Relaxed surfaces of HgOFH (P212121)

Miller indices refer to the conventional cell with roughly a = 4.9 Å, b = 5.9 Å, c = 6.8 Å. A slab's termination, or an adsorbate's site, needn't be the most stable one. Unless it was free, the lattice is the bulk crystal's, which may come from another functional.

A (010) slab (8 F, 8 H, 8 Hg and 8 O atoms), relaxed in r2SCAN+rVV10:
32
Lattice="4.9117 0 0 0 6.8864 0 0 0 24.2316" pbc="T T F"
O 2.703 0.853 7.114
F 1.947 4.301 7.208
H 1.793 0.836 7.563
H 0.725 4.268 7.746
Hg 3.661 6 7.722
Hg 3.635 2.57 7.769
O 4.704 4.273 8.247
F 0.523 0.808 8.316
O 2.29 2.723 10.049
F 2.916 6.172 10.051
H 3.146 2.747 10.593
Hg 1.199 4.441 10.592
Hg 1.235 1 10.675
H 4.206 6.182 10.749
F 4.441 2.726 11.294
O 0.171 6.155 11.256
F 1.985 4.16 12.938
O 2.627 0.731 12.975
H 1.75 0.704 13.483
Hg 3.655 2.445 13.639
H 0.69 4.139 13.639
Hg 3.691 5.886 13.556
F 0.46 0.715 14.18
O 4.746 4.164 14.183
F 2.979 6.078 15.915
O 2.248 2.614 15.984
Hg 1.205 0.886 16.51
H 3.18 2.619 16.486
Hg 1.179 4.317 16.463
H 4.248 6.05 16.668
F 4.403 2.585 17.023
O 0.247 6.033 17.118

A (001) slab (8 F, 8 H, 8 Hg and 8 O atoms), relaxed in r2SCAN+rVV10:
32
Lattice="4.9117 0 0 0 5.8622 0 0 0 26.5407" pbc="T T F"
H 3.435 0.087 7.17
F 4.432 1.471 7.242
O 2.738 5.252 7.231
Hg 3.609 3.369 7.536
Hg 1.447 0.107 8.794
F 0.396 3.769 9.126
O 2.467 2.28 9.31
H 1.64 2.834 9.352
H 4.233 0.054 10.39
O 0.154 0.62 10.427
F 2.924 5.185 10.551
Hg 3.608 2.819 10.959
Hg 1.121 5.808 12.182
O 4.666 3.532 12.615
F 1.875 2.254 12.71
H 0.613 2.991 12.676
F 4.331 0.677 13.831
O 2.21 5.261 13.926
H 3.069 5.802 13.865
Hg 3.577 2.986 14.358
Hg 1.152 0.112 15.582
F 0.468 3.608 15.989
O 2.61 2.311 16.113
H 1.777 2.877 16.151
H 4.096 0.097 17.189
O 0.011 0.651 17.23
F 2.852 5.024 17.414
Hg 3.903 2.824 17.747
Hg 1.153 5.424 19.005
F 1.976 1.461 19.299
O 0.282 3.541 19.31
H 0.979 2.844 19.371

A (010) slab (12 F, 12 H, 12 Hg and 12 O atoms), relaxed in r2SCAN+rVV10 with the first 20 atoms held:
48
Lattice="4.9117 0 0 0 6.8864 0 0 0 30.0938" pbc="T T F"
F 4.449 2.729 11.299
O 0.16 6.171 11.257
F 1.993 4.157 12.932
O 2.616 0.715 12.975
H 1.755 0.686 13.509
Hg 3.711 5.877 13.531
Hg 3.657 2.434 13.631
H 0.701 4.129 13.654
F 0.463 0.714 14.231
O 4.751 4.158 14.188
O 2.296 2.728 15.906
F 2.918 6.173 15.863
H 3.156 2.757 16.44
Hg 1.201 4.452 16.462
Hg 1.255 1.009 16.563
H 4.211 6.2 16.585
O 0.16 6.171 17.119
F 4.449 2.729 17.162
O 2.616 0.715 18.837
F 1.993 4.157 18.794
O 2.703 0.863 7.116
F 1.944 4.309 7.209
H 1.795 0.844 7.567
H 0.728 4.276 7.747
Hg 3.664 6.009 7.721
Hg 3.638 2.579 7.772
O 4.706 4.282 8.249
F 0.518 0.818 8.325
F 2.907 6.177 10.045
O 2.293 2.737 10.051
H 3.147 2.763 10.595
Hg 1.194 4.454 10.599
Hg 1.24 1.013 10.682
H 4.2 6.198 10.742
H 1.744 0.689 19.352
Hg 3.696 5.874 19.412
Hg 3.65 2.433 19.495
H 0.691 4.124 19.499
F 0.451 0.709 20.049
O 4.749 4.149 20.043
O 2.25 2.604 21.845
F 2.974 6.069 21.769
H 3.184 2.61 22.347
Hg 1.182 4.308 22.322
Hg 1.208 0.878 22.373
H 4.251 6.042 22.527
F 4.4 2.577 22.885
O 0.247 6.024 22.978
